Relaxed crystal structures

LaMgSi2 (I41/amd), relaxed in r2SCAN+rVV10:
{"group": "I4_1/amd", "origin": 2, "cell": {"a": 4.317, "c": 36.876}, "sites": [["La", "8e", 0, 0.25, 0.2982], ["Mg", "8e", 0, 0.25, 0.125], ["Si", "8e", 0, 0.25, 0.7641], ["Si", "8e", 0, 0.25, 0.8272]]}

MgPt2Ge (Cmcm), relaxed in r2SCAN+rVV10:
{"group": "Cmcm", "cell": {"a": 3.37, "b": 10.602, "c": 7.127}, "sites": [["Mg", "4c", 0, 0.0287, 0.25], ["Pt", "8f", 0, 0.3706, 0.0445], ["Ge", "4c", 0, 0.7553, 0.25]]}

MgPdZn2 (I4/mmm), relaxed in r2SCAN+rVV10:
{"group": "I4/mmm", "cell": {"a": 3.781, "c": 8.159}, "sites": [["Mg", "2a", 0, 0, 0], ["Pd", "2b", 0, 0, 0.5], ["Zn", "4d", 0, 0.5, 0.25]]}

MgPdZn2 (Fm-3m), relaxed in r2SCAN+rVV10:
{"group": "Fm-3m", "cell": {"a": 6.174}, "sites": [["Mg", "4a", 0, 0, 0], ["Pd", "4b", 0.5, 0.5, 0.5], ["Zn", "8c", 0.25, 0.25, 0.25]]}

MgAg2Zn (Fm-3m), relaxed in r2SCAN+rVV10:
{"group": "Fm-3m", "cell": {"a": 6.388}, "sites": [["Mg", "4a", 0, 0, 0], ["Zn", "4b", 0.5, 0.5, 0.5], ["Ag", "8c", 0.25, 0.25, 0.25]]}

MgNi2Sn (Fm-3m), relaxed in r2SCAN+rVV10:
{"group": "Fm-3m", "cell": {"a": 6.088}, "sites": [["Mg", "4a", 0, 0, 0], ["Ni", "8c", 0.25, 0.25, 0.25], ["Sn", "4b", 0.5, 0.5, 0.5]]}

MgNi2Sb (Fm-3m), relaxed in r2SCAN+rVV10:
{"group": "Fm-3m", "cell": {"a": 6.09}, "sites": [["Mg", "4a", 0, 0, 0], ["Ni", "8c", 0.25, 0.25, 0.25], ["Sb", "4b", 0.5, 0.5, 0.5]]}

MgNi2Sb (Fm-3m), relaxed in PBEsol:
{"group": "Fm-3m", "cell": {"a": 6.094}, "sites": [["Mg", "4a", 0, 0, 0], ["Ni", "8c", 0.25, 0.25, 0.25], ["Sb", "4b", 0.5, 0.5, 0.5]]}

MgPd2Si (Cmcm), relaxed in r2SCAN+rVV10:
{"group": "Cmcm", "cell": {"a": 3.212, "b": 10.543, "c": 7.134}, "sites": [["Mg", "4c", 0, 0.0285, 0.25], ["Pd", "8f", 0, 0.3615, 0.0433], ["Si", "4c", 0, 0.7569, 0.25]]}

MgPd2Si (Pnma), relaxed in r2SCAN+rVV10:
{"group": "Pnma", "cell": {"a": 6.642, "b": 6.99, "c": 5.331}, "sites": [["Mg", "4c", -0.0004, 0.25, 0.9074], ["Pd", "8d", 0.1737, 0.0485, 0.3558], ["Si", "4c", 0.8813, 0.25, 0.4153]]}

MgPt2Ge (Pnma), relaxed in r2SCAN+rVV10:
{"group": "Pnma", "cell": {"a": 6.724, "b": 7.087, "c": 5.489}, "sites": [["Mg", "4c", -0.0136, 0.25, 0.9264], ["Pt", "8d", 0.181, 0.0475, 0.3461], ["Ge", "4c", 0.8843, 0.25, 0.4353]]}
